Relaxed structures: P63/mmc Nb2AlC(0001) on Pnma YCuS2(100)

12 cells of Nb2AlC(0001) on 4 of YCuS2(100), with [11-20] along [001]; the film is strained by +0.6% and −2.3% in the plane and +0.9% along its normal. The learned potential PET-MAD placed the film on the substrate, for up to three pairs of terminations. DFT then relaxed up to 6 Å on each side of the interface, with the rest of the substrate held and the rest of the film rigid, and the same atoms of each slab alone.

The interface (24 Al, 24 C, 24 Cu, 48 Nb, 48 S and 24 Y atoms), relaxed in r2SCAN+rVV10:
192
Lattice="0 6.2292 0 -15.7203 0 0 0 0 46.08" pbc="T T F"
S -12.77 4.713 6.771
S -8.839 4.713 6.771
S -4.909 4.713 6.771
S -0.979 4.713 6.771
Y -14.735 6.043 7.827
Y -10.805 6.043 7.827
Y -6.875 6.043 7.827
Y -2.945 6.043 7.827
Cu -12.76 3.857 8.876
Cu -8.83 3.857 8.876
Cu -4.9 3.857 8.876
Cu -0.97 3.857 8.876
S -12.773 1.51 8.979
S -8.843 1.51 8.979
S -4.913 1.51 8.979
S -0.983 1.51 8.979
Cu -14.737 2.311 10.103
Cu -10.807 2.311 10.103
Cu -6.877 2.311 10.103
Cu -2.947 2.311 10.103
S -14.735 4.642 10.088
S -10.805 4.642 10.088
S -6.875 4.642 10.088
S -2.945 4.642 10.088
Y -12.772 6.207 11.312
Y -8.842 6.207 11.312
Y -4.912 6.207 11.312
Y -0.982 6.207 11.312
S -14.738 1.491 12.244
S -10.808 1.491 12.244
S -6.878 1.491 12.244
S -2.948 1.491 12.244
S -12.773 4.606 13.475
S -8.843 4.606 13.475
S -4.913 4.606 13.475
S -0.983 4.606 13.475
Y -14.738 3.086 14.416
Y -10.808 3.086 14.416
Y -6.878 3.086 14.416
Y -2.948 3.086 14.416
Cu -12.773 5.463 15.591
Cu -8.843 5.463 15.591
Cu -4.913 5.463 15.591
Cu -0.983 5.463 15.591
S -12.773 1.57 15.695
S -8.843 1.57 15.695
S -4.913 1.57 15.695
S -0.983 1.57 15.695
S -14.738 4.659 16.723
S -10.808 4.659 16.723
S -6.878 4.659 16.723
S -2.948 4.659 16.723
Cu -14.738 0.766 16.827
Cu -10.808 0.766 16.827
Cu -6.878 0.766 16.827
Cu -2.948 0.766 16.827
Y -12.773 3.143 18.002
Y -8.843 3.143 18.002
Y -4.913 3.143 18.002
Y -0.983 3.143 18.002
S -14.738 1.623 18.943
S -10.808 1.623 18.943
S -6.878 1.623 18.943
S -2.948 1.623 18.943
S -12.773 4.738 20.174
S -8.843 4.738 20.174
S -4.913 4.738 20.174
S -0.983 4.738 20.174
Y -14.736 0.004 21.135
Y -10.801 0.003 21.143
Y -6.874 0.041 21.101
Y -2.953 0.039 21.099
Cu -12.789 3.654 22.17
Cu -8.74 3.865 22.265
Cu -4.906 3.927 22.286
Cu -1.097 3.877 22.269
S -4.904 1.605 22.393
S -8.826 1.516 22.494
S -0.991 1.532 22.479
S -12.766 1.361 22.555
Cu -6.861 2.435 23.366
Cu -2.957 2.431 23.392
S -14.83 4.523 23.352
S -10.723 4.509 23.351
S -6.783 4.812 23.392
S -3.038 4.811 23.406
Cu -14.723 2.177 23.54
Cu -10.803 2.156 23.564
Y -8.753 6.057 24.743
Y -1.064 6.087 24.706
Y -4.929 0.26 24.826
Y -12.768 5.555 24.791
S -14.577 1.125 25.68
S -10.961 1.109 25.709
S -6.801 2.264 25.653
S -2.982 2.27 25.679
Nb -4.9 2.395 27.505
Nb -7.529 3.961 27.525
Nb -2.35 3.984 27.542
Nb -2.358 0.834 27.614
Nb -12.761 0.947 27.582
Nb -7.496 0.884 27.602
Nb -15.38 2.49 27.604
Nb -10.176 2.493 27.622
Nb -15.387 5.626 27.583
Nb -10.214 5.614 27.588
Nb -12.785 4.065 27.699
Nb -4.947 5.523 27.732
C -9.304 0.922 28.817
C -6.688 2.45 28.836
C -1.455 2.442 28.791
C -14.552 4.043 28.842
C -9.283 4.043 28.815
C -4.052 3.954 28.843
C -1.435 5.548 28.827
C -14.56 0.939 28.855
C -4.075 0.878 28.873
C -11.902 2.479 28.865
C -6.705 5.535 28.853
C -11.936 5.613 28.878
Nb -11.055 0.924 30.13
Nb -5.832 0.891 30.111
Nb -0.607 0.904 30.091
Nb -3.197 2.435 30.104
Nb -13.686 2.478 30.107
Nb -8.447 2.466 30.1
Nb -11.038 4.042 30.112
Nb -5.824 3.98 30.097
Nb -0.594 4.009 30.08
Nb -3.189 5.535 30.116
Nb -13.696 5.607 30.106
Nb -8.446 5.577 30.086
Al -12.832 0.901 32.357
Al -7.592 0.901 32.357
Al -2.352 0.901 32.357
Al -15.452 2.458 32.357
Al -10.212 2.458 32.357
Al -4.972 2.458 32.357
Al -12.832 4.016 32.357
Al -7.592 4.016 32.357
Al -2.352 4.016 32.357
Al -15.452 5.573 32.357
Al -10.212 5.573 32.357
Al -4.972 5.573 32.357
Nb -11.079 0.904 34.604
Nb -5.838 0.904 34.604
Nb -0.598 0.904 34.604
Nb -13.699 2.461 34.604
Nb -8.459 2.461 34.604
Nb -3.219 2.461 34.604
Nb -11.079 4.019 34.604
Nb -5.838 4.019 34.604
Nb -0.598 4.019 34.604
Nb -13.699 5.576 34.604
Nb -8.459 5.576 34.604
Nb -3.219 5.576 34.604
C -14.568 0.902 35.868
C -9.328 0.902 35.868
C -4.088 0.902 35.868
C -11.948 2.46 35.868
C -6.708 2.46 35.868
C -1.468 2.46 35.868
C -14.568 4.017 35.868
C -9.328 4.017 35.868
C -4.088 4.017 35.868
C -11.948 5.574 35.868
C -6.708 5.574 35.868
C -1.468 5.574 35.868
Nb -12.814 0.9 37.114
Nb -7.574 0.9 37.114
Nb -2.334 0.9 37.114
Nb -15.434 2.458 37.114
Nb -10.194 2.458 37.114
Nb -4.954 2.458 37.114
Nb -12.814 4.015 37.114
Nb -7.574 4.015 37.114
Nb -2.334 4.015 37.114
Nb -15.434 5.572 37.114
Nb -10.194 5.572 37.114
Nb -4.954 5.572 37.114
Al -11.048 0.905 39.349
Al -5.808 0.905 39.349
Al -0.568 0.905 39.349
Al -13.668 2.462 39.349
Al -8.428 2.462 39.349
Al -3.188 2.462 39.349
Al -11.048 4.02 39.349
Al -5.808 4.02 39.349
Al -0.568 4.02 39.349
Al -13.668 5.577 39.349
Al -8.428 5.577 39.349
Al -3.188 5.577 39.349

The strained slab of P63/mmc Nb2AlC(0001) alone (24 Al, 24 C and 48 Nb atoms), relaxed in r2SCAN+rVV10:
96
Lattice="0 6.2292 0 -15.7203 0 0 0 0 25.6" pbc="T T F"
Nb -12.771 0.889 6.926
Nb -7.531 0.889 6.926
Nb -2.291 0.889 6.926
Nb -15.392 2.446 6.926
Nb -10.151 2.446 6.926
Nb -4.911 2.446 6.926
Nb -12.771 4.003 6.926
Nb -7.531 4.003 6.926
Nb -2.291 4.003 6.926
Nb -15.392 5.561 6.926
Nb -10.151 5.561 6.926
Nb -4.911 5.561 6.926
C -14.527 0.889 8.129
C -9.287 0.889 8.129
C -4.047 0.889 8.129
C -11.907 2.446 8.129
C -6.667 2.446 8.129
C -1.427 2.446 8.129
C -14.527 4.003 8.129
C -9.287 4.003 8.129
C -4.047 4.003 8.129
C -11.907 5.561 8.129
C -6.667 5.561 8.129
C -1.427 5.561 8.129
Nb -11.044 0.889 9.397
Nb -5.804 0.889 9.397
Nb -0.564 0.889 9.397
Nb -13.664 2.446 9.397
Nb -8.424 2.446 9.397
Nb -3.184 2.446 9.397
Nb -11.044 4.003 9.397
Nb -5.804 4.003 9.397
Nb -0.564 4.003 9.397
Nb -13.664 5.561 9.397
Nb -8.424 5.561 9.397
Nb -3.184 5.561 9.397
Al -12.805 0.888 11.657
Al -7.565 0.888 11.657
Al -2.325 0.888 11.657
Al -15.425 2.445 11.657
Al -10.185 2.445 11.657
Al -4.945 2.445 11.657
Al -12.805 4.002 11.657
Al -7.565 4.002 11.657
Al -2.325 4.002 11.657
Al -15.425 5.56 11.657
Al -10.185 5.56 11.657
Al -4.945 5.56 11.657
Nb -11.052 0.89 13.904
Nb -5.811 0.89 13.904
Nb -0.571 0.89 13.904
Nb -13.672 2.448 13.904
Nb -8.432 2.448 13.904
Nb -3.192 2.448 13.904
Nb -11.052 4.005 13.904
Nb -5.811 4.005 13.904
Nb -0.571 4.005 13.904
Nb -13.672 5.562 13.904
Nb -8.432 5.562 13.904
Nb -3.192 5.562 13.904
C -14.541 0.889 15.168
C -9.301 0.889 15.168
C -4.061 0.889 15.168
C -11.921 2.446 15.168
C -6.681 2.446 15.168
C -1.441 2.446 15.168
C -14.541 4.003 15.168
C -9.301 4.003 15.168
C -4.061 4.003 15.168
C -11.921 5.561 15.168
C -6.681 5.561 15.168
C -1.441 5.561 15.168
Nb -12.787 0.887 16.415
Nb -7.547 0.887 16.415
Nb -2.307 0.887 16.415
Nb -15.407 2.444 16.415
Nb -10.167 2.444 16.415
Nb -4.927 2.444 16.415
Nb -12.787 4.001 16.415
Nb -7.547 4.001 16.415
Nb -2.307 4.001 16.415
Nb -15.407 5.559 16.415
Nb -10.167 5.559 16.415
Nb -4.927 5.559 16.415
Al -11.021 0.892 18.648
Al -5.781 0.892 18.648
Al -0.541 0.892 18.648
Al -13.641 2.449 18.648
Al -8.401 2.449 18.648
Al -3.161 2.449 18.648
Al -11.021 4.006 18.648
Al -5.781 4.006 18.648
Al -0.541 4.006 18.648
Al -13.641 5.564 18.648
Al -8.401 5.564 18.648
Al -3.161 5.564 18.648

The interface (24 Al, 24 C, 24 Cu, 48 Nb, 48 S and 24 Y atoms), relaxed in r2SCAN+rVV10:
192
Lattice="0 6.2292 0 -15.7203 0 0 0 0 46.08" pbc="T T F"
S -12.77 4.713 6.816
S -8.839 4.713 6.816
S -4.909 4.713 6.816
S -0.979 4.713 6.816
Y -14.735 6.043 7.872
Y -10.805 6.043 7.872
Y -6.875 6.043 7.872
Y -2.945 6.043 7.872
Cu -12.76 3.857 8.92
Cu -8.83 3.857 8.92
Cu -4.9 3.857 8.92
Cu -0.97 3.857 8.92
S -12.773 1.51 9.023
S -8.843 1.51 9.023
S -4.913 1.51 9.023
S -0.983 1.51 9.023
Cu -14.737 2.311 10.147
Cu -10.807 2.311 10.147
Cu -6.877 2.311 10.147
Cu -2.947 2.311 10.147
S -14.735 4.642 10.133
S -10.805 4.642 10.133
S -6.875 4.642 10.133
S -2.945 4.642 10.133
Y -12.772 6.207 11.356
Y -8.842 6.207 11.356
Y -4.912 6.207 11.356
Y -0.982 6.207 11.356
S -14.738 1.491 12.289
S -10.808 1.491 12.289
S -6.878 1.491 12.289
S -2.948 1.491 12.289
S -12.773 4.606 13.52
S -8.843 4.606 13.52
S -4.913 4.606 13.52
S -0.983 4.606 13.52
Y -14.738 3.086 14.46
Y -10.808 3.086 14.46
Y -6.878 3.086 14.46
Y -2.948 3.086 14.46
Cu -12.773 5.463 15.636
Cu -8.843 5.463 15.636
Cu -4.913 5.463 15.636
Cu -0.983 5.463 15.636
S -12.773 1.57 15.74
S -8.843 1.57 15.74
S -4.913 1.57 15.74
S -0.983 1.57 15.74
S -14.738 4.659 16.768
S -10.808 4.659 16.768
S -6.878 4.659 16.768
S -2.948 4.659 16.768
Cu -14.738 0.766 16.872
Cu -10.808 0.766 16.872
Cu -6.878 0.766 16.872
Cu -2.948 0.766 16.872
Y -12.773 3.143 18.047
Y -8.843 3.143 18.047
Y -4.913 3.143 18.047
Y -0.983 3.143 18.047
S -14.738 1.623 18.988
S -10.808 1.623 18.988
S -6.878 1.623 18.988
S -2.948 1.623 18.988
S -12.773 4.738 20.218
S -8.843 4.738 20.218
S -4.913 4.738 20.218
S -0.983 4.738 20.218
Y -6.882 0.022 21.146
Y -14.732 0.046 21.157
Y -10.824 0.033 21.16
Y -2.934 0.024 21.162
Cu -12.753 3.861 22.32
Cu -8.883 3.864 22.325
Cu -4.875 3.872 22.328
Cu -1.005 3.871 22.327
S -4.89 1.531 22.444
S -12.763 1.51 22.473
S -8.875 1.521 22.459
S -0.988 1.527 22.469
Cu -6.88 2.364 23.302
Cu -14.726 2.453 23.33
S -6.892 4.671 23.442
S -14.736 4.76 23.428
Cu -2.92 2.345 23.497
Cu -10.848 2.372 23.479
S -10.831 4.718 23.461
S -2.93 4.693 23.482
Y -4.936 6.107 24.743
Y -8.866 6.095 24.77
Y -12.822 6.08 24.928
Y -0.904 6.132 24.857
S -6.906 1.552 25.503
S -14.681 1.75 25.499
S -3.002 1.601 25.684
S -10.775 1.738 25.682
Al -7.082 4.157 27.648
Al -12.223 4.253 27.596
Al -14.939 5.501 27.566
Al -6.881 0.927 27.72
Al -11.982 1.045 27.732
Al -14.73 2.519 27.672
Al -4.141 2.485 27.699
Al -9.596 2.563 27.714
Al -1.694 4.272 27.664
Al -4.383 5.413 27.684
Al -9.61 5.452 27.713
Al -1.754 0.869 27.764
Nb -13.017 2.551 29.847
Nb -15.647 0.943 29.871
Nb -10.392 0.943 29.902
Nb -5.152 0.921 29.87
Nb -7.792 2.51 29.872
Nb -2.537 2.52 29.885
Nb -5.188 4.018 29.911
Nb -15.65 4.066 29.893
Nb -10.424 4.065 29.925
Nb -7.782 5.621 29.929
Nb -2.574 5.618 29.947
Nb -13.042 5.671 29.891
C -13.893 0.985 31.136
C -0.786 2.504 31.147
C -13.883 4.088 31.138
C -8.646 0.957 31.163
C -3.414 0.961 31.162
C -11.278 2.504 31.156
C -6.04 2.474 31.151
C -3.42 4.05 31.17
C -8.654 4.06 31.166
C -11.281 5.632 31.159
C -6.021 5.605 31.159
C -0.791 5.622 31.157
Nb -6.889 0.94 32.415
Nb -12.14 0.963 32.412
Nb -1.648 0.954 32.414
Nb -14.748 2.52 32.401
Nb -9.514 2.506 32.42
Nb -4.276 2.495 32.419
Nb -12.14 4.075 32.42
Nb -6.893 4.051 32.424
Nb -1.649 4.062 32.424
Nb -14.75 5.636 32.41
Nb -9.517 5.623 32.425
Nb -4.277 5.613 32.429
Al -15.605 0.95 34.665
Al -10.365 0.95 34.665
Al -5.125 0.95 34.665
Al -12.985 2.507 34.665
Al -7.745 2.507 34.665
Al -2.505 2.507 34.665
Al -15.605 4.064 34.665
Al -10.365 4.064 34.665
Al -5.125 4.064 34.665
Al -12.985 5.622 34.665
Al -7.745 5.622 34.665
Al -2.505 5.622 34.665
Nb -12.121 0.948 36.91
Nb -6.88 0.948 36.91
Nb -1.64 0.948 36.91
Nb -14.741 2.506 36.91
Nb -9.5 2.506 36.91
Nb -4.26 2.506 36.91
Nb -12.121 4.063 36.91
Nb -6.88 4.063 36.91
Nb -1.64 4.063 36.91
Nb -14.741 5.62 36.91
Nb -9.5 5.62 36.91
Nb -4.26 5.62 36.91
C -13.878 0.946 38.188
C -8.637 0.946 38.188
C -3.397 0.946 38.188
C -11.258 2.503 38.188
C -6.018 2.503 38.188
C -0.777 2.503 38.188
C -13.878 4.061 38.188
C -8.637 4.061 38.188
C -3.397 4.061 38.188
C -11.258 5.618 38.188
C -6.018 5.618 38.188
C -0.777 5.618 38.188
Nb -15.632 0.946 39.368
Nb -10.391 0.946 39.368
Nb -5.151 0.946 39.368
Nb -13.011 2.504 39.368
Nb -7.771 2.504 39.368
Nb -2.531 2.504 39.368
Nb -15.632 4.061 39.368
Nb -10.391 4.061 39.368
Nb -5.151 4.061 39.368
Nb -13.011 5.618 39.368
Nb -7.771 5.618 39.368
Nb -2.531 5.618 39.368

The strained slab of P63/mmc Nb2AlC(0001) alone (24 Al, 24 C and 48 Nb atoms), relaxed in r2SCAN+rVV10:
96
Lattice="0 6.2292 0 -15.7203 0 0 0 0 25.6" pbc="T T F"
Al -12.197 0.921 6.95
Al -6.957 0.921 6.951
Al -1.717 0.921 6.95
Al -14.817 2.478 6.951
Al -9.577 2.478 6.951
Al -4.338 2.478 6.951
Al -12.197 4.036 6.95
Al -6.958 4.036 6.95
Al -1.717 4.036 6.951
Al -14.818 5.592 6.951
Al -9.578 5.593 6.951
Al -4.337 5.593 6.951
Nb -15.68 0.921 9.178
Nb -10.44 0.921 9.178
Nb -5.199 0.921 9.178
Nb -13.059 2.478 9.178
Nb -7.819 2.478 9.178
Nb -2.579 2.478 9.178
Nb -15.68 4.035 9.178
Nb -10.44 4.035 9.178
Nb -5.199 4.035 9.178
Nb -13.059 5.593 9.178
Nb -7.82 5.593 9.178
Nb -2.579 5.593 9.178
C -13.923 0.921 10.44
C -8.683 0.921 10.44
C -3.443 0.921 10.44
C -11.303 2.478 10.44
C -6.063 2.478 10.44
C -0.823 2.478 10.44
C -13.923 4.035 10.44
C -8.683 4.035 10.44
C -3.443 4.035 10.44
C -11.303 5.593 10.44
C -6.063 5.593 10.44
C -0.823 5.593 10.44
Nb -12.167 0.921 11.697
Nb -6.927 0.921 11.697
Nb -1.687 0.921 11.697
Nb -14.787 2.478 11.697
Nb -9.547 2.478 11.697
Nb -4.307 2.478 11.697
Nb -12.167 4.035 11.697
Nb -6.927 4.035 11.697
Nb -1.687 4.035 11.697
Nb -14.787 5.593 11.697
Nb -9.547 5.593 11.697
Nb -4.307 5.593 11.697
Al -15.649 0.921 13.943
Al -10.409 0.921 13.943
Al -5.169 0.921 13.943
Al -13.029 2.478 13.943
Al -7.789 2.478 13.943
Al -2.549 2.478 13.943
Al -15.649 4.036 13.943
Al -10.409 4.036 13.943
Al -5.169 4.036 13.943
Al -13.029 5.593 13.943
Al -7.789 5.593 13.943
Al -2.549 5.593 13.943
Nb -12.164 0.92 16.188
Nb -6.924 0.92 16.188
Nb -1.684 0.92 16.188
Nb -14.784 2.477 16.188
Nb -9.544 2.477 16.188
Nb -4.304 2.477 16.188
Nb -12.164 4.035 16.188
Nb -6.924 4.035 16.188
Nb -1.684 4.035 16.188
Nb -14.784 5.592 16.188
Nb -9.544 5.592 16.188
Nb -4.304 5.592 16.188
C -13.921 0.918 17.465
C -8.681 0.918 17.465
C -3.441 0.918 17.465
C -11.302 2.475 17.465
C -6.061 2.475 17.465
C -0.821 2.475 17.465
C -13.921 4.032 17.465
C -8.681 4.032 17.465
C -3.441 4.032 17.465
C -11.302 5.59 17.465
C -6.061 5.59 17.465
C -0.821 5.59 17.465
Nb -15.675 0.918 18.645
Nb -10.435 0.918 18.645
Nb -5.195 0.918 18.645
Nb -13.055 2.475 18.645
Nb -7.815 2.475 18.645
Nb -2.575 2.475 18.645
Nb -15.675 4.032 18.645
Nb -10.435 4.032 18.645
Nb -5.195 4.032 18.645
Nb -13.055 5.59 18.645
Nb -7.815 5.59 18.645
Nb -2.575 5.59 18.645
